Relaxed structures: R32 Ni3S2(01-12) on Fd-3m ZnAl2O4(110)

2 cells of Ni3S2(01-12) on 1 of ZnAl2O4(110), with [2-1-10] along [1-10]; the film is strained by +0.7% and +0.2% in the plane and −0.3% along its normal. The learned potential PET-MAD placed the film on the substrate, for up to three pairs of terminations. DFT then relaxed up to 6 Å on each side of the interface, with the rest of the substrate held and the rest of the film rigid, and the same atoms of each slab alone.

The interface (28 Al, 30 Ni, 56 O, 20 S and 14 Zn atoms), relaxed in r2SCAN+rVV10:
148
Lattice="5.7 0 0 0 8.0611 0 0 0 48" pbc="T T F"
O 2.866 4.608 6.73
O 2.851 1.198 7.214
Al 2.853 3.015 7.261
Zn 2.852 5.989 8.039
O 1.526 2.832 8.487
O 4.173 2.827 8.495
O 1.37 7.19 8.484
O 4.332 7.191 8.487
Al 1.566 0.882 8.555
Al 4.135 0.881 8.56
Zn 5.697 3.913 8.62
O 0.002 0.923 9.546
Al 0.001 7.003 9.688
O 2.848 1.16 9.836
Al 2.848 3.041 9.955
O 2.85 4.896 9.992
O 0 5.151 9.994
Zn 0 1.968 11.258
O 1.558 3.135 11.3
O 4.139 3.135 11.3
Al 1.438 5.068 11.267
Al 4.261 5.068 11.267
O 1.243 6.94 11.272
O 4.456 6.94 11.272
Zn 2.85 7.971 11.338
O 2.85 4.924 12.537
O 0 5.153 12.537
Al 2.85 3.023 12.699
Al 0 7.053 12.699
O 0 0.893 12.861
O 2.85 1.122 12.861
Al 1.425 1.008 14.124
Al 4.275 1.008 14.124
O 1.587 2.908 14.124
O 4.113 2.908 14.124
Zn 0 4.03 14.124
Zn 2.85 6.046 14.124
O 1.263 7.168 14.124
O 4.437 7.168 14.124
O 0 0.893 15.387
O 2.85 1.122 15.387
Al 2.85 3.023 15.549
Al 0 7.053 15.549
O 2.85 4.924 15.711
O 0 5.153 15.711
Zn 2.85 0 16.974
Zn 0 2.015 16.974
O 1.587 3.137 16.974
O 4.113 3.137 16.974
Al 1.425 5.038 16.974
Al 4.275 5.038 16.974
O 1.263 6.939 16.974
O 4.437 6.939 16.974
O 2.85 4.924 18.237
O 0 5.153 18.237
Al 2.85 3.023 18.399
Al 0 7.053 18.399
O 0 0.893 18.561
O 2.85 1.122 18.561
Al 1.425 1.008 19.824
Al 4.275 1.008 19.824
O 1.587 2.908 19.824
O 4.113 2.908 19.824
Zn 0 4.03 19.824
Zn 2.85 6.046 19.824
O 1.263 7.168 19.824
O 4.437 7.168 19.824
O 0 0.893 21.087
O 2.85 1.122 21.087
Al 2.85 3.023 21.249
Al 0 7.053 21.249
O 2.85 4.924 21.411
O 0 5.153 21.411
Zn 2.855 7.983 22.616
Zn 0.004 2.005 22.676
O 1.578 3.142 22.661
O 4.134 3.146 22.659
Al 1.435 5.053 22.682
Al 4.274 5.055 22.681
O 1.251 6.931 22.666
O 4.459 6.932 22.671
O 2.861 4.914 23.947
Al 2.862 3.057 24.045
O 0.008 5.125 23.979
O 2.872 1.179 24.114
Al 0.014 7.005 24.214
O 0.012 0.954 24.35
Al 1.55 0.913 25.352
Al 4.177 0.897 25.379
O 1.365 7.223 25.399
O 4.386 7.218 25.42
O 1.567 2.843 25.5
O 4.187 2.816 25.523
Zn 0.017 3.97 25.496
Zn 2.873 6.083 25.67
O 2.85 1.097 26.695
Al 2.879 2.989 26.811
O 2.95 4.725 26.967
Ni 1.843 0.724 28.361
Ni 1.727 4.855 28.392
S 5.375 0.692 28.935
S 5.34 4.737 28.949
S 2.414 6.806 28.997
S 2.399 2.74 29.055
Ni 4.567 2.737 29.57
Ni 4.531 6.78 29.579
Ni 0.991 3.755 30.435
Ni 1.031 7.778 30.385
Ni 4.561 0.738 31.054
Ni 4.525 4.772 31.058
S 2.44 0.702 31.84
S 5.251 2.733 31.782
S 2.422 4.725 31.84
S 5.267 6.764 31.765
Ni 1.678 2.689 32.52
Ni 1.688 6.728 32.498
Ni 3.863 3.714 33.209
Ni 3.872 7.745 33.204
Ni 1.693 0.693 33.948
Ni 1.693 4.723 33.948
S 2.425 2.693 34.628
S 2.425 6.723 34.628
S 5.272 0.647 34.661
S 5.272 4.678 34.661
Ni 4.551 2.651 35.34
Ni 4.551 6.682 35.34
Ni 1.018 3.661 36.069
Ni 1.018 7.692 36.069
Ni 4.545 0.673 36.757
Ni 4.545 4.703 36.757
S 2.377 0.602 37.496
S 5.292 2.602 37.484
S 2.377 4.633 37.496
S 5.292 6.633 37.484
Ni 1.635 2.577 38.272
Ni 1.635 6.607 38.272
Ni 3.856 3.59 38.711
Ni 3.856 7.621 38.711
Ni 4.995 1.581 39.503
Ni 4.995 5.611 39.503
Ni 1.923 0.584 39.77
Ni 1.923 4.614 39.77
S 3.02 2.435 40.238
S 3.02 6.466 40.238
Ni 1.001 2.625 40.921
Ni 1.001 6.655 40.921
S 0.218 0.592 41.183
S 0.218 4.622 41.183

The strained slab of R32 Ni3S2(01-12) alone (30 Ni and 20 S atoms), relaxed in r2SCAN+rVV10:
50
Lattice="5.7 0 0 0 8.0611 0 0 0 25.6" pbc="T T F"
S 2.735 3.418 6.619
S 2.736 7.448 6.62
S 5.612 0.896 6.912
S 5.611 4.926 6.912
Ni 2.01 1.465 6.974
Ni 2.009 5.495 6.974
Ni 4.674 2.851 7.441
Ni 4.675 6.882 7.441
Ni 1.183 3.683 8.289
Ni 1.184 7.713 8.29
Ni 4.651 0.775 8.924
Ni 4.651 4.806 8.925
S 2.522 0.677 9.74
S 5.369 2.753 9.665
S 2.522 4.708 9.74
S 5.369 6.784 9.665
Ni 1.784 2.662 10.418
Ni 1.784 6.693 10.418
Ni 3.974 3.719 11.1
Ni 3.974 7.749 11.1
Ni 1.794 0.677 11.853
Ni 1.794 4.708 11.853
S 2.526 2.677 12.533
S 2.526 6.708 12.533
S 5.374 0.632 12.565
S 5.374 4.662 12.565
Ni 4.653 2.636 13.245
Ni 4.653 6.666 13.245
Ni 1.119 3.646 13.974
Ni 1.119 7.676 13.974
Ni 4.646 0.657 14.661
Ni 4.646 4.688 14.661
S 2.478 0.587 15.4
S 5.394 2.587 15.388
S 2.478 4.617 15.4
S 5.394 6.617 15.388
Ni 1.737 2.562 16.177
Ni 1.737 6.592 16.177
Ni 3.957 3.575 16.615
Ni 3.957 7.606 16.615
Ni 5.096 1.565 17.407
Ni 5.096 5.596 17.407
Ni 2.024 0.568 17.675
Ni 2.024 4.599 17.675
S 3.121 2.42 18.142
S 3.121 6.45 18.142
Ni 1.102 2.61 18.826
Ni 1.102 6.64 18.826
S 0.319 0.576 19.088
S 0.319 4.607 19.088

The interface (28 Al, 30 Ni, 56 O, 20 S and 14 Zn atoms), relaxed in r2SCAN+rVV10:
148
Lattice="5.7 0 0 0 8.0611 0 0 0 48" pbc="T T F"
O 2.866 4.608 6.652
O 2.851 1.198 7.136
Al 2.853 3.015 7.184
Zn 2.852 5.989 7.961
O 1.526 2.832 8.41
O 4.173 2.827 8.417
O 1.37 7.19 8.407
O 4.332 7.191 8.41
Al 1.566 0.882 8.478
Al 4.135 0.881 8.482
Zn 5.697 3.913 8.542
O 0.002 0.923 9.468
Al 0.001 7.003 9.61
O 2.848 1.16 9.758
Al 2.848 3.041 9.877
O 2.85 4.896 9.915
O 0 5.151 9.916
Zn 0 1.968 11.181
O 1.558 3.135 11.222
O 4.139 3.135 11.223
Al 1.438 5.068 11.19
Al 4.261 5.068 11.189
O 1.243 6.94 11.194
O 4.456 6.94 11.195
Zn 2.85 7.971 11.26
O 2.85 4.924 12.459
O 0 5.153 12.459
Al 2.85 3.023 12.621
Al 0 7.053 12.621
O 0 0.893 12.783
O 2.85 1.122 12.783
Al 1.425 1.008 14.046
Al 4.275 1.008 14.046
O 1.587 2.908 14.046
O 4.113 2.908 14.046
Zn 0 4.03 14.046
Zn 2.85 6.046 14.046
O 1.263 7.168 14.046
O 4.437 7.168 14.046
O 0 0.893 15.309
O 2.85 1.122 15.309
Al 2.85 3.023 15.471
Al 0 7.053 15.471
O 2.85 4.924 15.633
O 0 5.153 15.633
Zn 2.85 0 16.896
Zn 0 2.015 16.896
O 1.587 3.137 16.896
O 4.113 3.137 16.896
Al 1.425 5.038 16.896
Al 4.275 5.038 16.896
O 1.263 6.939 16.896
O 4.437 6.939 16.896
O 2.85 4.924 18.159
O 0 5.153 18.159
Al 2.85 3.023 18.321
Al 0 7.053 18.321
O 0 0.893 18.483
O 2.85 1.122 18.483
Al 1.425 1.008 19.746
Al 4.275 1.008 19.746
O 1.587 2.908 19.746
O 4.113 2.908 19.746
Zn 0 4.03 19.746
Zn 2.85 6.046 19.746
O 1.263 7.168 19.746
O 4.437 7.168 19.746
O 0 0.893 21.009
O 2.85 1.122 21.009
Al 2.85 3.023 21.171
Al 0 7.053 21.171
O 2.85 4.924 21.333
O 0 5.153 21.333
Zn 2.852 7.982 22.542
Zn 0.002 1.983 22.61
O 1.577 3.132 22.565
O 4.135 3.135 22.558
Al 4.28 5.05 22.603
Al 1.433 5.05 22.602
O 1.252 6.924 22.588
O 4.459 6.928 22.628
Al 2.862 3.017 23.913
O 2.865 4.908 23.889
O 0.008 5.116 23.888
O 2.879 1.119 24.079
Al 0.03 6.988 24.143
O 0.004 0.878 24.255
Al 1.526 0.9 25.315
O 4.141 2.845 25.312
O 1.58 2.87 25.311
O 1.423 7.184 25.321
Al 4.211 0.901 25.358
Zn 5.698 3.999 25.45
O 4.412 7.178 25.5
Zn 2.879 5.961 25.655
Al 2.856 2.939 26.584
O 2.832 1.136 26.695
O 3.008 4.539 27.196
S 0.033 1.45 27.36
S 0.245 5.423 27.363
Ni 5.303 7.417 27.837
Ni 5.325 3.478 28.041
Ni 1.706 0.597 28.589
Ni 1.76 4.631 28.681
Ni 5.157 1.484 29.447
Ni 5.226 5.508 29.432
S 0.255 7.546 29.993
S 3.067 1.442 30.087
S 0.266 3.513 30.137
S 3.131 5.497 30.132
Ni 2.362 7.488 30.725
Ni 2.38 3.453 30.776
Ni 4.535 0.411 31.506
Ni 4.54 4.468 31.531
Ni 2.363 1.443 32.213
Ni 2.368 5.484 32.227
S 0.25 1.395 32.942
S 3.102 3.443 32.92
S 0.25 5.425 32.942
S 3.101 7.483 32.904
Ni 5.229 3.399 33.621
Ni 5.229 7.429 33.621
Ni 1.696 0.378 34.35
Ni 1.696 4.409 34.35
Ni 5.221 1.401 35.077
Ni 5.221 5.432 35.077
S 3.1 1.356 35.789
S 0.252 3.401 35.757
S 3.1 5.386 35.789
S 0.252 7.432 35.757
Ni 2.377 3.346 36.473
Ni 2.377 7.377 36.473
Ni 4.542 0.347 37.207
Ni 4.542 4.378 37.207
Ni 2.352 1.342 37.921
Ni 2.352 5.373 37.921
S 0.233 1.328 38.634
S 3.111 3.321 38.584
S 0.233 5.359 38.634
S 3.111 7.352 38.584
Ni 5.139 3.342 39.35
Ni 5.139 7.373 39.35
Ni 1.695 0.107 39.894
Ni 1.695 4.138 39.894
Ni 5.561 1.404 40.766
Ni 5.561 5.435 40.766
S 0.32 3.417 41.423
S 0.32 7.448 41.423

The strained slab of R32 Ni3S2(01-12) alone (30 Ni and 20 S atoms), relaxed in r2SCAN+rVV10:
50
Lattice="5.7 0 0 0 8.0611 0 0 0 28" pbc="T T F"
S 0.416 1.226 6.948
S 0.416 5.257 6.948
Ni 5.586 3.24 7.586
Ni 5.586 7.27 7.586
Ni 1.766 0.442 8.45
Ni 1.766 4.472 8.45
Ni 5.229 1.29 9.011
Ni 5.229 5.32 9.011
S 3.163 1.317 9.75
S 0.267 3.297 9.731
S 3.163 5.347 9.75
S 0.267 7.328 9.731
Ni 2.4 3.284 10.447
Ni 2.4 7.314 10.447
Ni 4.587 0.262 11.147
Ni 4.587 4.292 11.147
Ni 2.422 1.286 11.878
Ni 2.422 5.317 11.878
S 0.301 1.228 12.59
S 3.156 3.285 12.574
S 0.301 5.259 12.59
S 3.156 7.316 12.574
Ni 5.28 3.232 13.269
Ni 5.28 7.263 13.269
Ni 1.746 0.212 13.998
Ni 1.746 4.242 13.998
Ni 5.271 1.235 14.725
Ni 5.271 5.266 14.725
S 3.151 1.189 15.438
S 0.303 3.235 15.405
S 3.151 5.22 15.438
S 0.303 7.265 15.405
Ni 2.428 3.18 16.121
Ni 2.428 7.211 16.121
Ni 4.592 0.181 16.855
Ni 4.592 4.211 16.855
Ni 2.403 1.176 17.569
Ni 2.403 5.207 17.569
S 3.162 3.155 18.233
S 3.162 7.186 18.233
S 0.283 1.162 18.282
S 0.283 5.192 18.282
Ni 5.19 3.176 18.998
Ni 5.19 7.207 18.998
Ni 1.745 3.972 19.542
Ni 1.745 8.002 19.542
Ni 5.612 1.238 20.414
Ni 5.612 5.268 20.414
S 0.37 3.251 21.071
S 0.37 7.282 21.071

The interface (28 Al, 30 Ni, 56 O, 20 S and 14 Zn atoms), relaxed in r2SCAN+rVV10:
148
Lattice="5.7 0 0 0 8.0611 0 0 0 48" pbc="T T F"
O 2.866 4.608 6.947
O 2.851 1.198 7.43
Al 2.853 3.015 7.478
Zn 2.852 5.989 8.255
O 1.526 2.832 8.704
O 4.173 2.827 8.711
O 1.37 7.19 8.701
O 4.332 7.191 8.704
Al 1.566 0.882 8.772
Al 4.135 0.881 8.776
Zn 5.697 3.913 8.836
O 0.002 0.923 9.762
Al 0.001 7.003 9.904
O 2.848 1.16 10.052
Al 2.848 3.041 10.171
O 2.85 4.896 10.209
O 0 5.151 10.21
Zn 0 1.968 11.475
O 1.558 3.135 11.516
O 4.139 3.135 11.517
Al 1.438 5.068 11.483
Al 4.261 5.068 11.483
O 1.243 6.94 11.488
O 4.456 6.94 11.489
Zn 2.85 7.971 11.554
O 2.85 4.924 12.753
O 0 5.153 12.753
Al 2.85 3.023 12.915
Al 0 7.053 12.915
O 0 0.893 13.077
O 2.85 1.122 13.077
Al 1.425 1.008 14.34
Al 4.275 1.008 14.34
O 1.587 2.908 14.34
O 4.113 2.908 14.34
Zn 0 4.03 14.34
Zn 2.85 6.046 14.34
O 1.263 7.168 14.34
O 4.437 7.168 14.34
O 0 0.893 15.603
O 2.85 1.122 15.603
Al 2.85 3.023 15.765
Al 0 7.053 15.765
O 2.85 4.924 15.927
O 0 5.153 15.927
Zn 2.85 0 17.19
Zn 0 2.015 17.19
O 1.587 3.137 17.19
O 4.113 3.137 17.19
Al 1.425 5.038 17.19
Al 4.275 5.038 17.19
O 1.263 6.939 17.19
O 4.437 6.939 17.19
O 2.85 4.924 18.453
O 0 5.153 18.453
Al 2.85 3.023 18.615
Al 0 7.053 18.615
O 0 0.893 18.777
O 2.85 1.122 18.777
Al 1.425 1.008 20.04
Al 4.275 1.008 20.04
O 1.587 2.908 20.04
O 4.113 2.908 20.04
Zn 0 4.03 20.04
Zn 2.85 6.046 20.04
O 1.263 7.168 20.04
O 4.437 7.168 20.04
O 0 0.893 21.303
O 2.85 1.122 21.303
Al 2.85 3.023 21.465
Al 0 7.053 21.465
O 2.85 4.924 21.627
O 0 5.153 21.627
Zn 2.849 7.961 22.794
Zn 0.004 2.015 22.893
O 1.582 3.138 22.874
O 4.131 3.141 22.856
Al 1.427 5.038 22.902
Al 4.288 5.038 22.906
O 1.251 6.918 22.882
O 4.461 6.926 22.928
O 2.864 4.915 24.157
O 0.013 5.109 24.203
O 2.859 1.141 24.29
Al 2.871 3.045 24.253
Al 0.034 6.974 24.431
O 0.019 0.896 24.523
Al 1.545 0.926 25.543
Al 4.191 0.93 25.533
O 4.204 2.78 25.626
O 1.369 7.22 25.632
O 1.588 2.858 25.719
Zn 2.843 6.067 25.81
O 4.436 7.23 25.784
Zn 0.026 4.083 25.918
O 2.856 1.083 26.83
Al 2.958 2.941 26.98
O 3.206 4.706 27.097
Ni 4.901 7.352 27.81
Ni 4.864 4.807 28.004
Ni 2.472 0.592 28.687
Ni 2.624 4.797 28.971
S 0.353 0.541 29.226
S 3.232 2.614 29.3
S 3.287 6.798 29.324
S 0.561 4.659 29.459
Ni 5.373 2.616 29.888
Ni 5.358 6.609 30.058
Ni 1.839 3.522 30.827
Ni 1.813 7.683 30.761
Ni 5.34 0.606 31.423
Ni 5.361 4.577 31.494
S 3.237 0.541 32.21
S 0.372 2.545 32.158
S 3.236 4.553 32.218
S 0.377 6.62 32.168
Ni 2.489 2.517 32.916
Ni 2.498 6.568 32.864
Ni 4.676 3.539 33.603
Ni 4.676 7.57 33.603
Ni 2.502 0.532 34.33
Ni 2.502 4.562 34.33
S 0.381 0.486 35.042
S 3.233 2.532 35.01
S 0.381 4.517 35.042
S 3.233 6.562 35.01
Ni 5.36 2.49 35.722
Ni 5.36 6.521 35.722
Ni 1.832 3.483 36.463
Ni 1.832 7.513 36.463
Ni 5.347 0.489 37.162
Ni 5.347 4.519 37.162
S 0.375 2.486 37.836
S 0.375 6.517 37.836
S 3.221 0.401 37.903
S 3.221 4.432 37.903
Ni 2.495 2.378 38.609
Ni 2.495 6.409 38.609
Ni 4.664 3.474 39.271
Ni 4.664 7.504 39.271
Ni 2.472 0.329 40.123
Ni 2.472 4.359 40.123
S 3.309 2.354 40.657
S 3.309 6.384 40.657
S 0.416 0.075 40.887
S 0.416 4.105 40.887
Ni 5.406 2.05 41.071
Ni 5.406 6.08 41.071

The strained slab of R32 Ni3S2(01-12) alone (30 Ni and 20 S atoms), relaxed in r2SCAN+rVV10:
50
Lattice="5.7 0 0 0 8.0611 0 0 0 25.92" pbc="T T F"
S 4.247 2.599 6.387
S 3.858 6.609 6.797
Ni 4.752 4.57 7.045
Ni 4.7 0.583 7.093
Ni 2.598 1.865 7.477
S 1.091 4.685 7.694
S 1.029 0.479 7.851
Ni 0.101 2.545 7.995
Ni 5.548 6.552 8.29
Ni 3.072 5.414 8.496
Ni 2.98 7.791 8.592
Ni 1.92 3.49 9.218
Ni 5.424 0.536 9.664
Ni 5.366 4.532 9.675
S 0.419 2.489 10.425
S 3.336 0.524 10.517
S 3.303 4.51 10.497
S 0.41 6.547 10.453
Ni 2.558 6.553 11.024
Ni 2.517 2.431 11.223
Ni 4.723 3.475 11.874
Ni 4.723 7.506 11.874
Ni 2.548 0.468 12.6
Ni 2.548 4.498 12.6
S 0.428 0.422 13.313
S 3.28 2.467 13.28
S 0.428 4.452 13.313
S 3.28 6.498 13.28
Ni 5.407 2.426 13.992
Ni 5.407 6.456 13.992
Ni 1.879 3.418 14.733
Ni 1.879 7.449 14.733
Ni 5.394 0.424 15.433
Ni 5.394 4.455 15.433
S 0.421 2.422 16.107
S 0.421 6.452 16.107
S 3.268 0.337 16.174
S 3.268 4.367 16.174
Ni 2.542 2.314 16.88
Ni 2.542 6.344 16.88
Ni 4.71 3.409 17.542
Ni 4.71 7.44 17.542
Ni 2.518 0.264 18.394
Ni 2.518 4.295 18.394
S 3.356 2.289 18.927
S 3.356 6.32 18.927
S 0.462 0.01 19.157
S 0.462 4.041 19.157
Ni 5.453 1.985 19.341
Ni 5.453 6.016 19.341
